Relaxed point defects in Mo2C (Pbcn)

Each is one defect in a periodic cell, named by the atoms that it adds and removes. Nearby atoms may have rearranged, and its site needn't be the most stable one. Unless it was free, the lattice is the bulk crystal's, which may come from another functional.

One interstitial Li atom (C24LiMo48), relaxed in r2SCAN with the lattice free:
73
Lattice="4.7415 -6.0715 5.2286 4.7302 -6.0712 -5.2181 14.2074 -0.0001 0.0153" pbc="T T T"
C 7.077 -6.86 -3.95
C 11.851 -6.801 -3.939
C 16.575 -6.821 -3.908
Mo 8.192 -5.28 -3.204
Mo 8.27 -8.383 -3.036
Mo 17.751 -8.365 -3.02
Mo 13.024 -8.334 -3.001
Mo 13.028 -5.321 -2.999
Mo 17.787 -5.343 -3.013
Mo 10.809 -3.613 -2.295
Mo 10.741 -6.975 -2.196
Mo 5.922 -6.819 -2.187
Mo 15.371 -6.798 -2.196
Mo 5.939 -3.816 -2.198
Mo 15.404 -3.786 -2.196
C 9.474 -8.412 -1.307
C 18.946 -8.366 -1.303
C 14.21 -8.349 -1.295
C 7.227 -5.318 -1.308
C 11.712 -5.312 -1.303
C 16.583 -5.326 -1.304
Li 9.481 -5.239 -1.315
C 4.741 -2.307 -1.318
C 9.485 -2.293 -1.3
C 14.199 -2.307 -1.306
Mo 8.275 -9.876 -0.406
Mo 13.002 -9.85 -0.427
Mo 17.747 -9.847 -0.412
Mo 8.215 -6.966 -0.402
Mo 13.019 -6.81 -0.423
Mo 17.797 -6.804 -0.418
Mo 3.545 -3.787 -0.421
Mo 13.01 -3.811 -0.417
Mo 3.572 -0.754 -0.439
Mo 13.037 -0.76 -0.412
Mo 8.325 -0.721 -0.414
Mo 8.149 -3.624 -0.319
Mo 10.629 -11.412 0.394
Mo 15.364 -11.41 0.422
Mo 20.114 -11.402 0.43
Mo 10.676 -8.377 0.419
Mo 20.136 -8.382 0.42
Mo 15.411 -8.328 0.4
Mo 5.92 -5.334 0.39
Mo 15.379 -5.331 0.412
Mo 5.942 -2.288 0.414
Mo 10.675 -2.292 0.425
Mo 15.396 -2.301 0.408
Mo 10.755 -5.275 0.587
C 9.482 -9.868 1.307
C 18.942 -9.869 1.317
C 14.234 -9.839 1.299
C 11.872 -6.855 1.341
C 7.091 -6.828 1.328
C 16.592 -6.803 1.299
C 4.743 -3.797 1.291
C 9.461 -3.778 1.315
C 14.217 -3.785 1.313
Mo 8.281 -8.379 2.186
Mo 13.027 -8.367 2.21
Mo 17.754 -8.354 2.196
Mo 8.325 -5.349 2.192
Mo 13.063 -5.328 2.218
Mo 17.786 -5.328 2.199
Mo 5.899 -6.828 3.022
Mo 10.645 -6.822 3.044
Mo 15.386 -6.798 3.025
Mo 5.945 -3.81 3.008
Mo 15.425 -3.78 3.025
Mo 10.684 -3.771 3.05
C 7.114 -5.34 3.906
C 11.844 -5.322 3.924
C 16.59 -5.336 3.926
